Relaxed structures from a DFT study of P on Al's site in Al2O3 (R-3c)

They can include metastable forms, forms that only their symmetry keeps from distorting, and reference structures, such as a clean host or a free molecule. Many lattices were held, and may come from another functional. Learned potentials proposed many of the starting structures, and made any amorphous part.

A supercell with the defect (151 Al, 228 O and 1 P atoms, charge +2), relaxed in r2SCAN:
380
Lattice="4.7596 8.2438 12.9963 -4.7596 8.2438 -12.9963 -11.8989 6.8698 8.6642" pbc="T T T"
Al -4.758 8.243 -11.073
Al -7.141 9.618 -10.591
O -5.493 9.508 -9.744
Al -9.525 10.99 -8.907
Al -4.758 8.238 -8.425
O -3.837 6.871 -7.58
O -6.407 8.138 -7.58
O -4.026 9.732 -7.58
O -6.207 11.015 -7.55
Al -7.141 9.614 -6.741
Al -2.38 6.867 -6.257
Al -9.526 10.988 -6.262
Al -4.734 10.962 -6.276
O -3.304 5.496 -5.413
O -5.49 6.761 -5.415
O -7.864 8.361 -5.414
O -3.111 8.363 -5.415
O -5.677 9.636 -5.406
O -7.864 10.885 -5.416
O -3.114 10.897 -5.407
O -10.236 12.478 -5.406
O -5.457 12.554 -5.359
O -12.817 13.74 -5.415
Al -2.379 4.123 -4.573
Al -4.763 8.242 -4.573
Al -7.178 12.346 -4.569
Al -2.343 12.342 -4.569
Al -11.9 12.365 -4.573
P -4.759 13.74 -4.187
Al -4.759 5.497 -4.092
Al -7.145 9.608 -4.091
Al -2.385 9.605 -4.09
Al -14.273 13.742 -4.091
Al -9.527 13.751 -4.09
O -3.977 12.488 -3.366
O -6.233 13.688 -3.366
O -4.031 6.991 -3.251
O -4.037 9.533 -3.252
O -11.163 11.107 -3.252
O -6.42 11.127 -3.25
O -1.667 13.608 -3.25
O -1.653 2.855 -3.247
O -1.653 5.383 -3.248
O -1.461 8.247 -3.247
O -6.215 8.251 -3.248
O -8.788 9.517 -3.25
O -1.702 11.128 -3.235
O -13.354 12.366 -3.249
O -8.55 12.397 -3.235
O -11.165 13.63 -3.247
O -13.549 15.225 -3.249
Al -7.14 6.869 -2.407
Al -2.379 6.869 -2.407
Al -9.53 10.986 -2.403
Al -4.788 10.988 -2.395
Al -11.899 15.114 -2.407
Al -7.129 15.14 -2.395
Al -2.362 15.091 -2.395
Al -2.377 4.123 -1.924
Al -4.761 8.241 -1.923
Al -7.161 12.309 -1.869
Al -11.9 12.367 -1.924
Al -2.32 12.376 -1.869
Al -14.277 16.486 -1.927
O -0.735 1.478 -1.086
O -0.731 4.008 -1.081
O -3.11 5.609 -1.084
O -5.682 6.873 -1.083
O -0.924 6.871 -1.082
O -7.868 8.131 -1.083
O -3.112 8.141 -1.085
O -10.251 9.729 -1.083
O -5.492 9.739 -1.085
O -0.735 9.738 -1.091
O -12.819 10.992 -1.083
O -8.069 10.97 -1.073
O -3.314 11.023 -1.121
O -10.237 12.255 -1.092
O -5.495 12.266 -1.103
O -0.706 12.258 -1.072
O -7.835 13.846 -1.122
O -3.116 13.839 -1.103
O -12.625 13.852 -1.082
O -15.202 15.115 -1.081
O -10.432 15.112 -1.086
O -5.668 15.115 -1.103
O -0.928 15.105 -1.085
O -12.625 16.376 -1.083
O -7.858 16.375 -1.085
Al -4.761 5.5 -0.241
Al -7.142 9.6 -0.226
Al -2.381 9.619 -0.245
Al -14.277 13.739 -0.242
Al -9.517 13.739 -0.244
Al -4.76 13.74 -0.233
Al 0 2.748 0.241
Al -7.141 6.865 0.242
Al -2.38 6.869 0.241
Al 0.008 10.99 0.25
Al -11.897 15.111 0.241
Al -9.526 10.986 0.251
Al -4.766 10.991 0.253
Al -7.137 15.12 0.253
Al -2.375 15.108 0.253
O -1.653 2.635 1.083
O -4.029 4.234 1.084
O -6.217 5.496 1.083
O -1.458 5.496 1.085
O -4.029 6.76 1.084
O -6.41 8.355 1.081
O -1.652 8.357 1.083
O -8.597 9.616 1.087
O -3.837 9.622 1.072
O -11.172 10.882 1.083
O -6.412 10.884 1.079
O -1.656 10.884 1.072
O -13.55 12.478 1.083
O -8.784 12.48 1.07
O -4.031 12.478 1.072
O -10.974 13.739 1.081
O -6.217 13.74 1.072
O -1.46 13.736 1.079
O -13.548 15.002 1.083
O -8.786 14.999 1.071
O -4.031 15.002 1.073
O -11.171 16.598 1.083
O -6.406 16.599 1.079
O -1.655 16.598 1.072
O -13.358 17.861 1.086
O -8.598 17.861 1.081
Al -2.379 4.122 1.919
Al -9.52 8.242 1.926
Al -4.761 8.243 1.923
Al 0.001 8.243 1.919
Al -11.9 12.367 1.925
Al -7.141 12.366 1.93
Al -2.38 12.365 1.93
Al -14.265 16.479 1.92
Al -9.518 16.486 1.926
Al -4.759 16.488 1.93
Al -4.763 5.496 2.407
Al 0.001 5.496 2.399
Al -11.896 9.619 2.408
Al -7.142 9.617 2.415
Al -2.379 9.62 2.405
Al -9.521 13.738 2.409
Al -4.76 13.74 2.414
Al 0.002 13.739 2.413
Al -11.893 17.859 2.402
Al -7.14 17.863 2.414
O -7.868 5.383 3.249
O -8.062 8.242 3.249
O -5.486 9.507 3.246
O -12.63 11.101 3.25
O -7.868 11.104 3.248
O -3.109 11.103 3.246
O -10.441 12.365 3.247
O -5.681 12.366 3.245
O -0.923 12.365 3.249
O -12.63 13.63 3.25
O -7.867 13.629 3.244
O -3.109 13.628 3.246
O -10.248 15.226 3.246
O -5.488 15.225 3.246
O -0.73 15.226 3.246
O -8.062 16.487 3.246
O -3.301 16.488 3.246
O -5.487 17.75 3.248
O -10.249 17.752 3.249
O -12.634 19.348 3.248
O -3.106 2.858 3.254
O -5.68 4.122 3.25
O -0.92 4.124 3.259
O -3.107 5.383 3.252
O -5.487 6.982 3.252
O -0.728 6.978 3.259
O -3.298 8.247 3.252
O -10.249 9.504 3.251
O -0.732 9.506 3.254
O -12.827 16.498 3.259
O -7.869 19.347 3.25
Al 0.002 2.742 4.074
Al -7.142 6.87 4.09
Al -2.385 6.872 4.075
Al -9.519 10.991 4.092
Al -4.761 10.993 4.091
Al 0.002 10.997 4.089
Al -11.898 15.112 4.091
Al -7.14 15.113 4.092
Al -2.381 15.113 4.091
Al -9.517 19.234 4.091
Al -2.391 4.114 4.563
Al -9.52 8.244 4.574
Al -4.766 8.246 4.572
Al 0 8.257 4.562
Al -11.899 12.365 4.574
Al -7.14 12.366 4.576
Al -2.381 12.366 4.576
Al -9.519 16.487 4.574
Al -4.76 16.487 4.576
Al -11.888 20.61 4.573
O -4.03 4.012 5.418
O 0.736 4.009 5.425
O -6.413 5.606 5.417
O -1.656 5.602 5.425
O -8.6 6.869 5.415
O -3.837 6.865 5.416
O 0.92 6.877 5.425
O -11.18 8.126 5.413
O -6.41 8.131 5.416
O -1.636 8.111 5.447
O -8.792 9.728 5.415
O -4.028 9.723 5.416
O 0.729 9.728 5.418
O -10.978 10.991 5.415
O -6.216 10.99 5.413
O -1.457 10.988 5.416
O -8.791 12.254 5.414
O -4.03 12.252 5.415
O 0.73 12.253 5.417
O -11.172 13.853 5.414
O -6.41 13.852 5.413
O -1.65 13.852 5.414
O -8.599 15.114 5.414
O -3.835 15.115 5.415
O -11.177 16.38 5.411
O -6.41 16.377 5.413
O -8.793 17.974 5.415
O -4.028 17.976 5.415
O -10.988 19.233 5.415
O -6.217 19.237 5.416
O -8.795 20.497 5.414
Al 0 5.496 6.149
Al -4.774 5.488 6.252
Al -11.897 9.619 6.257
Al -7.141 9.618 6.256
Al -2.383 9.621 6.255
Al -9.519 13.739 6.256
Al -4.761 13.74 6.257
Al 0 13.741 6.256
Al -11.888 17.855 6.261
Al -7.141 17.859 6.257
Al -7.141 6.872 6.739
Al -2.418 6.863 6.721
Al 2.393 6.907 6.72
Al -9.518 10.992 6.739
Al -4.762 10.994 6.74
Al 0 10.999 6.734
Al -11.898 15.111 6.74
Al -7.14 15.113 6.74
Al -2.381 15.111 6.739
Al -9.515 19.236 6.741
O -3.284 5.492 7.589
O 1.376 5.484 7.638
O -0.678 6.694 7.637
O -10.249 6.757 7.581
O -5.479 6.756 7.581
O -3.094 8.343 7.59
O 1.639 8.342 7.59
O -7.866 8.354 7.583
O -10.443 9.616 7.581
O -5.676 9.616 7.581
O -0.919 9.612 7.58
O -7.867 10.879 7.582
O -3.106 10.874 7.583
O 1.645 10.87 7.591
O -10.248 12.477 7.582
O -5.488 12.477 7.582
O -0.729 12.476 7.581
O -8.062 13.74 7.582
O -3.302 13.74 7.581
O -10.25 15.004 7.582
O -5.488 15.002 7.581
O -7.866 16.599 7.581
O -10.439 17.86 7.582
O -5.678 17.862 7.582
O -7.865 19.124 7.581
O -10.245 20.722 7.581
Al -9.518 8.244 8.422
Al -4.76 8.248 8.423
Al 0.002 8.287 8.427
Al -11.897 12.366 8.419
Al -7.14 12.366 8.421
Al -2.38 12.37 8.422
Al -9.515 16.486 8.422
Al -4.763 16.485 8.422
Al -11.881 20.616 8.437
Al -7.138 9.618 8.904
Al -2.386 9.627 8.905
Al 2.394 9.618 8.907
Al -9.518 13.739 8.904
Al -4.76 13.739 8.905
Al -7.139 17.861 8.904
O 0.693 6.798 9.629
O -4.003 6.974 9.744
O -10.979 8.244 9.749
O -6.208 8.239 9.746
O -1.433 8.241 9.746
O 3.281 8.223 9.744
O -8.789 9.505 9.749
O -4.025 9.501 9.75
O -11.171 11.103 9.75
O -6.41 11.101 9.748
O -1.643 11.097 9.746
O -8.598 12.366 9.75
O -3.834 12.363 9.746
O 0.922 12.36 9.745
O -11.17 13.628 9.749
O -6.41 13.628 9.749
O -1.648 13.628 9.748
O -8.791 15.224 9.749
O -4.029 15.228 9.746
O -10.979 16.487 9.749
O -6.215 16.49 9.748
O -8.789 17.75 9.747
O -11.17 21.873 9.745
O 0.733 9.45 9.762
O -11.168 19.348 9.751
Al -9.517 10.991 10.582
Al -4.76 10.994 10.589
Al 0 11.004 10.593
Al -7.138 15.115 10.586
Al -9.516 19.236 10.59
Al -4.761 8.246 11.073
Al -0.039 8.291 11.127
Al -7.137 12.366 11.068
Al -2.382 12.368 11.073
Al -9.517 16.489 11.07
Al -4.761 16.485 11.073
O 1.629 8.106 11.876
O -10.247 9.73 11.916
O -5.487 9.728 11.914
O -0.744 9.747 11.924
O -8.062 10.995 11.92
O -3.303 10.993 11.913
O 1.453 10.983 11.906
O -10.252 12.255 11.924
O -5.489 12.254 11.915
O -0.728 12.256 11.914
O -7.869 13.847 11.919
O -3.108 13.851 11.914
O -10.444 15.114 11.916
O -5.683 15.112 11.914
O -7.869 16.374 11.916
O -10.247 17.972 11.914
O -10.247 20.499 11.915
Al -9.515 13.744 12.738
Al -7.136 9.615 12.752
Al -2.394 9.629 12.77
Al 2.379 9.616 12.751
Al -4.759 13.74 12.754
Al -7.141 17.861 12.755
Al -9.506 10.986 13.226
Al -4.764 10.996 13.237
Al -0.002 11 13.246
Al -7.135 15.117 13.234
Al -9.517 19.238 13.236
O 0.921 9.613 14.069
O -6.415 10.882 14.08
O -1.652 10.882 14.083
O -8.817 12.475 14.112
O -4.034 12.478 14.08
O -6.225 13.74 14.082
O -8.796 15.005 14.08
O -4.032 15.001 14.079
O -6.412 16.6 14.081
O -8.598 17.864 14.08
Al -7.136 12.367 14.919
Al -2.382 12.367 14.922
Al -9.518 16.503 14.916
Al -4.758 13.74 15.402
O -5.688 12.366 16.247
O -5.491 15.221 16.246
O -8.068 16.481 16.246
O -7.886 13.622 16.254
Al -7.135 15.112 17.087
Al -2.383 12.366 17.568
O -6.418 13.848 18.413
Al -4.758 13.74 19.254
Al -7.136 15.114 19.738
